Relaxed structures: Fm-3m Au(110) on P63/mmc MnSb(10-10)

6 cells of Au(110) on 3 of MnSb(10-10), with [1-11] along [1-21-3]; the film is strained by +0.3% and −0.9% in the plane and +0.6% along its normal. The learned potential PET-MAD placed the film on the substrate, for up to three pairs of terminations. DFT then relaxed up to 6 Å on each side of the interface, with the rest of the substrate held and the rest of the film rigid, and the same atoms of each slab alone.

The interface (Au48Mn24Sb24), relaxed in r2SCAN+rVV10:
96
Lattice="4.1246 5.7632 0 -8.2493 5.7632 0 0 0 38.4" pbc="T T F"
Sb 0 1.441 6.878
Sb -4.125 7.204 6.878
Sb 0 7.204 6.878
Mn -2.062 2.882 8.068
Mn 2.062 2.882 8.068
Mn -6.187 5.763 8.068
Mn -2.062 5.763 8.068
Mn 2.062 5.763 8.068
Mn -2.062 8.645 8.068
Sb -4.125 4.322 9.259
Sb 0 4.322 9.259
Sb -4.125 10.086 9.259
Sb -2.062 1.441 10.45
Sb -6.187 7.204 10.45
Sb -2.062 7.204 10.45
Mn 0 0 11.64
Mn -4.125 2.882 11.64
Mn 0 2.882 11.64
Mn -4.125 5.763 11.64
Mn 0 5.763 11.64
Mn -4.125 8.645 11.64
Sb -6.187 4.322 12.831
Sb -2.062 4.322 12.831
Sb 2.062 4.322 12.831
Sb 0 1.441 14.022
Sb -4.125 7.204 14.022
Sb 0 7.204 14.022
Mn -2.08 2.898 15.188
Mn -2.074 5.743 15.195
Mn -6.176 5.754 15.196
Mn 2.068 5.76 15.18
Mn -6.182 8.647 15.202
Mn -2.06 8.641 15.245
Sb 0.012 4.329 16.382
Sb -4.128 10.12 16.4
Sb -4.139 4.335 16.466
Sb 2.021 7.229 17.511
Sb -2.055 7.123 17.588
Sb -6.157 7.163 17.558
Mn 0.088 2.82 18.71
Mn -4.099 8.708 18.735
Mn 0.054 5.713 18.819
Mn 3.991 5.841 18.804
Mn -4.122 5.814 18.914
Mn -0.07 8.612 18.878
Sb -1.96 4.03 19.945
Sb 2.087 4.203 20.167
Sb -6.356 4.72 20.168
Au -2.111 7.807 20.469
Au 1.713 7.013 20.698
Au 0.341 1.564 21.085
Au -4.877 7.677 21.096
Au -3.956 4.852 21.541
Au -0.611 5.763 21.536
Au -1.71 3.111 22.732
Au -4.676 10.728 22.659
Au 1.032 3.866 22.766
Au -6.17 5.867 22.828
Au -0.312 8.134 22.812
Au -2.935 6.953 22.997
Au -5.193 8.272 24.139
Au 0.185 1.589 24.225
Au 1.6 6.42 24.157
Au -1.031 5.399 24.327
Au -2.517 9.346 24.285
Au -3.868 4.582 24.356
Au -1.806 3.011 25.693
Au 0.986 3.983 25.689
Au -5.986 5.986 25.719
Au -0.429 7.86 25.7
Au -4.597 10.723 25.665
Au -3.18 6.922 25.776
Au 0.243 1.614 27.177
Au -3.881 4.495 27.177
Au -1.132 5.456 27.177
Au 1.618 6.416 27.177
Au -5.256 8.338 27.177
Au -2.507 9.298 27.177
Au -1.817 3.054 28.601
Au 0.933 4.015 28.601
Au -5.941 5.936 28.601
Au -3.192 6.896 28.601
Au -0.442 7.857 28.601
Au -4.567 10.738 28.601
Au 0.244 1.611 30.183
Au -3.881 4.492 30.183
Au -1.131 5.453 30.183
Au 1.619 6.413 30.183
Au -5.255 8.334 30.183
Au -2.506 9.295 30.183
Au -1.819 3.051 31.457
Au 0.931 4.011 31.457
Au -5.943 5.933 31.457
Au -3.194 6.893 31.457
Au -0.444 7.854 31.457
Au -4.568 10.735 31.457

The strained slab of Fm-3m Au(110) alone (Au48), relaxed in r2SCAN+rVV10:
48
Lattice="4.1246 5.7632 0 -8.2493 5.7632 0 0 0 24" pbc="T T F"
Au 0.3 1.599 6.974
Au -3.825 4.481 6.974
Au -1.075 5.441 6.974
Au 1.675 6.402 6.974
Au -5.199 8.323 6.974
Au -2.45 9.283 6.974
Au -1.763 3.04 8.252
Au 0.987 4 8.252
Au -5.887 5.921 8.252
Au -3.138 6.882 8.252
Au -0.388 7.842 8.252
Au -4.512 10.724 8.252
Au 0.299 1.599 9.829
Au -3.826 4.481 9.829
Au -1.076 5.441 9.829
Au 1.674 6.402 9.829
Au -5.201 8.323 9.829
Au -2.451 9.283 9.829
Au -1.764 3.04 11.254
Au 0.986 4.001 11.254
Au -5.888 5.922 11.254
Au -3.139 6.882 11.254
Au -0.389 7.843 11.254
Au -4.513 10.724 11.254
Au 0.298 1.599 12.746
Au -3.826 4.481 12.746
Au -1.077 5.441 12.746
Au 1.673 6.402 12.746
Au -5.201 8.323 12.746
Au -2.452 9.283 12.746
Au -1.762 3.039 14.171
Au 0.988 4 14.171
Au -5.887 5.921 14.171
Au -3.137 6.881 14.171
Au -0.387 7.842 14.171
Au -4.512 10.723 14.171
Au 0.299 1.596 15.753
Au -3.826 4.477 15.753
Au -1.076 5.438 15.753
Au 1.674 6.398 15.753
Au -5.201 8.319 15.753
Au -2.451 9.28 15.753
Au -1.764 3.036 17.026
Au 0.986 3.997 17.026
Au -5.888 5.918 17.026
Au -3.139 6.878 17.026
Au -0.389 7.839 17.026
Au -4.514 10.72 17.026
